Relaxed structures: I41/a HfGeO4(001) on Pca21 HfO2(100)

1 cell of HfGeO4(001) on 1 of HfO2(100), with [010] along [010]; the film is strained by +4.0% and +3.5% in the plane and −2.8% along its normal. The learned potential PET-MAD placed the film on the substrate, for up to three pairs of terminations. DFT then relaxed up to 6 Å on each side of the interface, with the rest of the substrate held and the rest of the film rigid, and the same atoms of each slab alone.

The strained slab of I41/a HfGeO4(001) alone (7 Ge, 7 Hf and 28 O atoms), relaxed in r2SCAN+rVV10:
42
Lattice="5.0147 0 0 0 5.0371 0 0 0 30.24" pbc="T T F"
O 2.224 1.36 6.657
O 0.088 3.839 6.658
Ge 1.156 0.081 7.321
Hf 3.663 2.599 7.577
O 4.861 0.99 8.22
O 2.466 4.209 8.22
O 2.535 1.755 9.256
O 4.791 3.443 9.256
Hf 3.663 0.081 10.02
Ge 1.155 2.599 10.031
O 0.317 1.23 10.846
O 1.994 3.968 10.846
O 2.839 1.23 11.755
O 4.486 3.967 11.754
Hf 1.156 0.08 12.576
Ge 3.662 2.599 12.574
O 0.007 1.788 13.419
O 2.298 3.404 13.418
O 2.3 0.886 14.273
O 0.006 4.304 14.271
Ge 3.663 0.079 15.118
Hf 1.155 2.598 15.115
O 4.471 1.446 15.958
O 2.856 3.75 15.958
O 1.964 1.446 16.813
O 0.347 3.752 16.812
Ge 1.155 0.081 17.653
Hf 3.663 2.598 17.655
O 4.806 0.885 18.497
O 2.515 4.306 18.498
O 2.522 1.764 19.386
O 4.8 3.429 19.386
Hf 3.661 0.078 20.217
Ge 1.155 2.597 20.212
O 0.311 1.218 20.984
O 1.997 3.978 20.984
O 2.758 1.281 22.017
O 4.566 3.916 22.018
Hf 1.153 0.079 22.656
Ge 3.661 2.597 22.916
O 4.938 1.526 23.581
O 2.386 3.671 23.581
